Relaxed structures from a DFT study of MoO(OH) adsorbed on Mo(111)

They can include metastable forms and reference structures, such as a clean host or a free molecule. Learned potentials proposed many of the starting structures, and made any amorphous part.

A slab (HMo85O2), relaxed in rev-vdW-DF2 with the first 42 atoms held:
88
Lattice="11.7814 0 0 -5.8907 10.203 0 0 0 25" pbc="T T F"
Mo 9.257 0.486 6
Mo 1.683 1.943 6
Mo 5.891 3.401 6
Mo -1.683 4.859 6
Mo 2.525 6.316 6
Mo 6.732 7.774 6
Mo -0.841 9.231 6
Mo 6.732 0.972 6.909
Mo -0.841 2.429 6.909
Mo 3.366 3.887 6.909
Mo 7.574 5.344 6.909
Mo 0 6.802 6.909
Mo 4.208 8.26 6.909
Mo -3.366 9.717 6.909
Mo 0 0 7.818
Mo 4.208 1.458 7.818
Mo 8.415 2.915 7.818
Mo 0.842 4.373 7.818
Mo 5.049 5.83 7.818
Mo -2.525 7.288 7.818
Mo 1.683 8.745 7.818
Mo 9.257 0.486 8.727
Mo 1.683 1.943 8.727
Mo 5.891 3.401 8.727
Mo -1.683 4.859 8.727
Mo 2.525 6.316 8.727
Mo 6.732 7.774 8.727
Mo -0.841 9.231 8.727
Mo 6.732 0.972 9.636
Mo -0.841 2.429 9.636
Mo 3.366 3.887 9.636
Mo 7.574 5.344 9.636
Mo 0 6.802 9.636
Mo 4.208 8.26 9.636
Mo -3.366 9.717 9.636
Mo 0 0 10.545
Mo 4.208 1.458 10.545
Mo 8.415 2.915 10.545
Mo 0.842 4.373 10.545
Mo 5.049 5.83 10.545
Mo -2.525 7.288 10.545
Mo 1.683 8.745 10.545
Mo -0.849 9.242 11.437
Mo 9.261 0.489 11.459
Mo 1.691 1.944 11.472
Mo 5.89 3.4 11.47
Mo -1.681 4.856 11.465
Mo 2.527 6.313 11.47
Mo 6.721 7.776 11.465
Mo 6.736 0.966 12.39
Mo -0.842 2.428 12.401
Mo 3.364 3.885 12.41
Mo 7.566 5.336 12.399
Mo 0.003 6.795 12.392
Mo 4.209 8.255 12.395
Mo -3.37 9.708 12.395
Mo 0 0.002 13.296
Mo 4.213 1.436 13.319
Mo 8.409 2.912 13.294
Mo 0.827 4.381 13.294
Mo 5.046 5.832 13.301
Mo -2.535 7.278 13.259
Mo 1.685 8.747 13.261
Mo -0.834 9.191 14.176
Mo 9.252 0.459 14.26
Mo 1.689 1.963 14.274
Mo 5.866 3.397 14.277
Mo -1.725 4.892 14.266
Mo 2.516 6.339 14.278
Mo 6.752 7.752 14.266
Mo 6.761 0.97 15.043
Mo -0.855 2.434 15.01
Mo 3.35 3.909 15.03
Mo 7.555 5.339 15.027
Mo -0.008 6.796 15.04
Mo 4.201 8.267 15.027
Mo -3.402 9.705 15.036
Mo 0.82 4.373 15.742
Mo 5.033 5.839 15.747
Mo -0.002 0.025 15.752
Mo 4.243 1.364 15.815
Mo 8.405 2.905 15.752
Mo 1.7 8.782 15.915
Mo -2.543 7.307 15.953
Mo -0.817 9.16 16.701
O -1.989 7.896 17.671
O 0.933 8.918 17.864
H 0.984 8.153 18.467

A slab (HMo85O2), relaxed in rev-vdW-DF2 with the first 42 atoms held:
88
Lattice="11.7814 0 0 -5.8907 10.203 0 0 0 25" pbc="T T F"
Mo 9.257 0.486 6
Mo 1.683 1.943 6
Mo 5.891 3.401 6
Mo -1.683 4.859 6
Mo 2.525 6.316 6
Mo 6.732 7.774 6
Mo -0.841 9.231 6
Mo 6.732 0.972 6.909
Mo -0.841 2.429 6.909
Mo 3.366 3.887 6.909
Mo 7.574 5.344 6.909
Mo 0 6.802 6.909
Mo 4.208 8.26 6.909
Mo -3.366 9.717 6.909
Mo 0 0 7.818
Mo 4.208 1.458 7.818
Mo 8.415 2.915 7.818
Mo 0.842 4.373 7.818
Mo 5.049 5.83 7.818
Mo -2.525 7.288 7.818
Mo 1.683 8.745 7.818
Mo 9.257 0.486 8.727
Mo 1.683 1.943 8.727
Mo 5.891 3.401 8.727
Mo -1.683 4.859 8.727
Mo 2.525 6.316 8.727
Mo 6.732 7.774 8.727
Mo -0.841 9.231 8.727
Mo 6.732 0.972 9.636
Mo -0.841 2.429 9.636
Mo 3.366 3.887 9.636
Mo 7.574 5.344 9.636
Mo 0 6.802 9.636
Mo 4.208 8.26 9.636
Mo -3.366 9.717 9.636
Mo 0 0 10.545
Mo 4.208 1.458 10.545
Mo 8.415 2.915 10.545
Mo 0.842 4.373 10.545
Mo 5.049 5.83 10.545
Mo -2.525 7.288 10.545
Mo 1.683 8.745 10.545
Mo 1.683 1.94 11.434
Mo 9.258 0.489 11.473
Mo 5.889 3.396 11.466
Mo -1.685 4.861 11.469
Mo 2.532 6.319 11.463
Mo 6.732 7.778 11.464
Mo -0.849 9.238 11.465
Mo 6.734 0.967 12.399
Mo -0.847 2.441 12.401
Mo 3.358 3.887 12.384
Mo 7.581 5.335 12.393
Mo -0.005 6.805 12.387
Mo 4.208 8.257 12.396
Mo -3.37 9.714 12.392
Mo 11.773 0.013 13.303
Mo 4.191 1.458 13.313
Mo 8.433 2.919 13.306
Mo 0.831 4.378 13.27
Mo 5.05 5.818 13.281
Mo -2.534 7.295 13.3
Mo 1.67 8.739 13.292
Mo 1.668 1.96 14.188
Mo 9.244 0.487 14.254
Mo 5.904 3.381 14.261
Mo -1.631 4.845 14.3
Mo 2.503 6.304 14.255
Mo 6.721 7.745 14.255
Mo -0.841 9.23 14.267
Mo 6.736 0.954 15.021
Mo 3.385 3.896 15.038
Mo 7.58 5.335 15.013
Mo -0.01 6.817 15.026
Mo 4.2 8.239 15.007
Mo -3.371 9.697 15.069
Mo -0.883 2.439 15.159
Mo 5.055 5.81 15.744
Mo 1.669 8.74 15.746
Mo 4.161 1.486 15.842
Mo 8.354 2.937 15.772
Mo -2.553 7.288 15.763
Mo 5.908 10.141 15.81
Mo 0.886 4.514 15.887
Mo 1.673 2.03 16.64
O -0.294 1.544 16.994
O 1.14 3.746 17.806
H 0.323 3.599 18.322

A slab (HMo85O2), relaxed in rev-vdW-DF2 with the first 42 atoms held:
88
Lattice="11.7814 0 0 -5.8907 10.203 0 0 0 25" pbc="T T F"
Mo 9.257 0.486 6
Mo 1.683 1.943 6
Mo 5.891 3.401 6
Mo -1.683 4.859 6
Mo 2.525 6.316 6
Mo 6.732 7.774 6
Mo -0.841 9.231 6
Mo 6.732 0.972 6.909
Mo -0.841 2.429 6.909
Mo 3.366 3.887 6.909
Mo 7.574 5.344 6.909
Mo 0 6.802 6.909
Mo 4.208 8.26 6.909
Mo -3.366 9.717 6.909
Mo 0 0 7.818
Mo 4.208 1.458 7.818
Mo 8.415 2.915 7.818
Mo 0.842 4.373 7.818
Mo 5.049 5.83 7.818
Mo -2.525 7.288 7.818
Mo 1.683 8.745 7.818
Mo 9.257 0.486 8.727
Mo 1.683 1.943 8.727
Mo 5.891 3.401 8.727
Mo -1.683 4.859 8.727
Mo 2.525 6.316 8.727
Mo 6.732 7.774 8.727
Mo -0.841 9.231 8.727
Mo 6.732 0.972 9.636
Mo -0.841 2.429 9.636
Mo 3.366 3.887 9.636
Mo 7.574 5.344 9.636
Mo 0 6.802 9.636
Mo 4.208 8.26 9.636
Mo -3.366 9.717 9.636
Mo 0 0 10.545
Mo 4.208 1.458 10.545
Mo 8.415 2.915 10.545
Mo 0.842 4.373 10.545
Mo 5.049 5.83 10.545
Mo -2.525 7.288 10.545
Mo 1.683 8.745 10.545
Mo -0.853 9.236 11.444
Mo 9.26 0.488 11.462
Mo 1.688 1.943 11.474
Mo 5.889 3.398 11.464
Mo -1.683 4.866 11.465
Mo 2.52 6.314 11.466
Mo 6.732 7.778 11.472
Mo 6.737 0.967 12.383
Mo -0.836 2.422 12.394
Mo 3.36 3.883 12.398
Mo 7.574 5.342 12.39
Mo 0.006 6.796 12.4
Mo 4.212 8.252 12.388
Mo -3.374 9.727 12.407
Mo 0.003 0.001 13.304
Mo 4.204 1.439 13.314
Mo 8.413 2.908 13.28
Mo 0.827 4.379 13.298
Mo 5.04 5.827 13.291
Mo -2.532 7.306 13.3
Mo 1.683 8.744 13.272
Mo -0.816 9.225 14.208
Mo 9.253 0.457 14.266
Mo 1.709 1.941 14.301
Mo 5.872 3.402 14.255
Mo -1.693 4.845 14.266
Mo 2.53 6.323 14.273
Mo 6.736 7.771 14.264
Mo 6.768 0.994 15.027
Mo -0.856 2.421 15.014
Mo 3.349 3.916 15.027
Mo 7.564 5.325 15.01
Mo 4.196 8.244 15.024
Mo 0.009 6.794 15.067
Mo -3.453 9.727 15.149
Mo 8.406 2.913 15.747
Mo 5.031 5.825 15.746
Mo 11.707 0.028 15.776
Mo 4.301 1.487 15.818
Mo 0.816 4.366 15.755
Mo -2.536 7.227 15.786
Mo 1.714 8.747 15.863
Mo -0.889 9.348 16.733
O -2.773 8.889 16.99
O 0.875 9.184 17.785
H 1.224 9.971 18.242
